Relaxed structures from a DFT study of these cases:
- WOCl4 adsorbed on amorphous Al2O3 with 7.2 OH per nm²
- the reaction O-H* + WOCl4 → O-WOCl3* + HCl on amorphous Al2O3 with 7.2 OH per nm²
- the reaction WOCl4 → WOCl3* + Cl* (with one of the surface's O pulled off it and onto the W in the product's settled form) on amorphous Al2O3 with 7.2 OH per nm²

They can include metastable forms and reference structures, such as a clean host or a free molecule. Learned potentials proposed many of the starting structures, and made any amorphous part.

A slab (Al36H14O61), relaxed in r2SCAN+rVV10 with the first 52 atoms held:
111
Lattice="10.3634 0 0 -0.0736 10.699 0 0 0 30" pbc="T T F"
H 0.559 4.656 6
H 9.607 0.713 6.199
H 5.632 10.403 6.731
O 0.467 5.129 6.829
O 9.748 10.666 6.761
H 9.216 6.821 7.071
O 5.081 10.394 7.52
H 5.85 3.325 7.611
H 1.074 0.032 7.696
O 8.667 6.339 7.703
O 9.895 2.857 7.856
O 7.309 9.059 7.923
O 7.394 1.112 8.008
O 5.21 2.731 8.013
O 2.407 3.369 8.13
Al 9.449 4.684 8.081
Al 1.776 5.05 8.104
O 2.843 6.349 8.106
Al 8.641 10.293 8.097
O 1.708 0.529 8.281
Al 1.059 2.227 8.485
Al 5.694 1.061 8.626
O 7.882 4.029 8.639
O 9.609 8.793 8.656
Al 8.473 2.212 8.85
Al 5.698 9.097 8.78
Al 8.071 7.672 8.858
O 3.776 9.044 9.201
Al 3.864 3.176 9.336
O 0.419 4.942 9.326
O 9.387 0.712 9.424
Al 3.141 7.388 9.432
O 4.031 1.361 9.509
O 6.329 7.542 9.528
Al 2.936 10.63 9.5
O 5.972 10.427 9.972
Al 6.879 4.149 10.114
O 0.801 2.328 10.245
O 5.134 4.168 10.174
Al 10.305 8.272 10.16
O 1.593 7.613 10.329
O 9.011 7.104 10.36
O 7.605 2.534 10.503
O 2.728 4.054 10.619
Al 0.226 0.58 10.739
O 4.096 6.629 10.674
Al 0.954 4.024 10.781
O 1.936 10.629 10.955
O 7.274 5.504 11.122
Al 5.875 6.843 11.183
O 9.971 9.604 11.252
Al 4.009 4.947 11.604
Al 5.853 10.096 11.632
Al 8.898 5.96 11.718
O 10.083 4.588 11.962
Al 7.997 1.767 12.089
Al 1.966 7.278 12.092
O 9.719 1.312 12.169
O 6.35 8.436 12.179
O 4.362 10.549 12.491
O 6.85 0.525 12.564
O 2.477 5.648 12.567
O 5.232 5.952 12.614
O 0.269 7.439 12.687
Al 2.538 10.387 12.688
O 4.513 3.582 12.81
Al 10.097 9.13 12.902
O 2.745 8.523 13.077
O 2.277 1.462 13.284
O 7.641 2.904 13.399
O 8.614 5.952 13.499
O 0.889 10.248 13.507
Al 0.379 1.235 13.665
Al 3.501 2.542 13.785
Al 9.757 4.485 13.848
Al 6.005 3.342 13.852
Al 7.057 8.505 13.861
Al 5.339 0.225 14.031
O 8.795 8.695 13.957
O 0.12 2.909 14.277
Al 2.272 5.418 14.298
Al 5.142 6.145 14.318
O 5.039 1.907 14.528
O 0.594 5.59 14.602
Al 9.915 7.117 14.627
O 9.375 0.809 14.832
H 1.624 3.352 14.839
O 2.566 3.715 14.792
O 6.449 7.173 14.784
O 6.571 9.967 14.777
O 6.049 4.733 14.946
O 3.5 6.555 14.889
O 3.828 10.05 14.89
Al 2.852 8.358 14.955
Al 7.683 5.757 15.171
O 0.994 8.133 15.227
Al 8.895 2.489 15.295
O 8.642 4.226 15.357
Al 8.058 10.539 15.626
H 3.856 10.119 15.862
O 8.818 6.833 15.958
H 0.788 8.543 16.079
O 7.553 1.537 16.19
H 6.693 1.813 16.508
O 3.135 8.623 16.689
H 8.573 8.564 16.75
O 8.583 9.532 16.888
O 9.944 2.624 16.994
H 9.824 3.552 17.249
H 3.035 7.914 17.321
H 9.657 2.066 17.726
